Relaxed structures: In0.4375Ga0.5625As/In0.4375Al0.5625As on In0.82Al0.18As(001)

Each layer is strained to the substrate's lattice, and an alloy is one quasirandom cell.

Bulk In0.4375Al0.5625As, strained in its (001) plane (9 Al, 16 As and 7 In atoms), relaxed in r2SCAN+rVV10:
32
Lattice="8.4994 0 0 0 8.4994 0 0 0 11.3241" pbc="T T T"
Al 4.282 4.279 0.762
In 8.461 4.286 0.759
Al 4.284 8.465 0.773
In 8.464 8.462 0.762
As 2.23 4.36 2.124
As 6.26 4.25 2.238
As 2.221 8.39 2.151
As 6.276 -0.001 2.264
In 2.176 2.14 3.565
Al 6.327 2.141 3.575
Al 2.173 6.359 3.556
Al 6.328 6.359 3.566
As 0 6.276 4.817
As 8.394 2.223 4.928
As 4.25 6.373 4.954
As 4.363 2.124 5.066
Al 4.277 4.281 6.322
Al 8.465 4.284 6.305
Al 4.281 8.467 6.325
In 8.462 8.466 6.313
As 2.13 4.25 7.58
As 2.231 0.002 7.668
As 6.361 4.362 7.693
As 6.26 8.393 7.783
In 2.186 2.148 9.174
In 6.319 2.147 9.176
In 2.184 6.354 9.171
Al 6.326 6.358 9.174
As 8.397 6.375 10.5
As 0.004 2.124 10.616
As 4.366 6.362 10.705
As 4.253 2.131 10.819

A superlattice of the two layers (14 Al, 48 As, 14 Ga and 20 In atoms), relaxed in r2SCAN:
96
Lattice="8.4994 0 0 0 8.4994 0 0 0 33.9901" pbc="T T T"
Ga 4.284 4.283 0.739
In 8.467 4.287 0.702
In 8.468 8.461 0.715
Ga 4.286 8.463 0.78
As 2.224 4.334 2.096
As 2.208 8.409 2.137
As 6.275 4.264 2.199
As 6.295 8.488 2.24
Ga 2.177 6.352 3.521
In 2.169 2.14 3.567
Ga 6.322 2.147 3.558
Ga 6.329 6.356 3.558
As 0.007 6.287 4.815
As 8.386 2.22 4.925
As 4.248 6.373 4.941
As 4.359 2.123 5.051
Ga 4.279 4.284 6.32
Ga 8.46 4.29 6.295
Ga 4.287 8.462 6.331
In 8.464 8.467 6.32
As 2.128 4.25 7.592
As 2.233 0.004 7.682
As 6.36 4.357 7.706
As 6.267 8.394 7.796
In 6.323 2.149 9.196
In 2.187 2.153 9.189
In 2.179 6.351 9.181
Ga 6.323 6.352 9.186
As 8.393 6.37 10.525
As 0.008 2.128 10.642
As 4.36 6.35 10.71
As 4.253 2.143 10.827
Ga 4.289 4.283 12.131
In 8.463 4.287 12.123
Ga 4.289 8.462 12.098
In 8.464 8.46 12.109
As 2.235 4.362 13.501
As 2.238 8.385 13.48
As 6.262 0.004 13.591
As 6.265 4.245 13.612
In 2.198 2.117 14.911
Ga 2.209 6.379 14.925
Ga 6.302 6.38 14.924
Ga 6.29 2.119 14.958
As 8.494 6.381 16.133
As 8.406 2.117 16.236
As 4.269 6.384 16.386
As 4.333 2.114 16.487
Al 4.28 4.277 17.75
In 8.459 4.284 17.719
In 8.461 8.463 17.733
Al 4.282 8.469 17.791
As 2.223 4.341 19.106
As 2.208 8.407 19.147
As 6.265 4.264 19.219
As 6.285 8.486 19.26
Al 2.169 6.355 20.535
In 2.17 2.141 20.576
Al 6.329 2.144 20.559
Al 6.331 6.357 20.568
As 0.004 6.274 21.813
As 8.385 2.223 21.928
As 4.244 6.373 21.945
As 4.368 2.125 22.061
Al 4.276 4.281 23.32
Al 8.464 4.284 23.303
Al 4.279 8.466 23.325
In 8.461 8.465 23.316
As 2.128 4.25 24.579
As 2.23 0.003 24.674
As 6.361 4.364 24.692
As 6.258 8.392 24.788
In 2.183 2.153 26.182
In 6.323 2.151 26.182
In 2.181 6.351 26.179
Al 6.329 6.354 26.18
As 8.395 6.369 27.519
As 0.004 2.129 27.636
As 4.368 6.352 27.707
As 4.252 2.141 27.822
Al 4.282 4.279 29.11
In 8.459 4.287 29.121
Al 4.282 8.465 29.078
In 8.461 8.462 29.105
As 2.238 4.367 30.487
As 2.241 8.382 30.465
As 6.249 0.004 30.583
As 6.252 4.244 30.606
In 2.2 2.118 31.892
Al 6.303 2.118 31.934
Al 2.2 6.381 31.909
Al 6.313 6.381 31.901
As 8.495 6.381 33.096
As 8.41 2.118 33.21
As 4.273 6.384 33.341
As 4.342 2.115 33.453
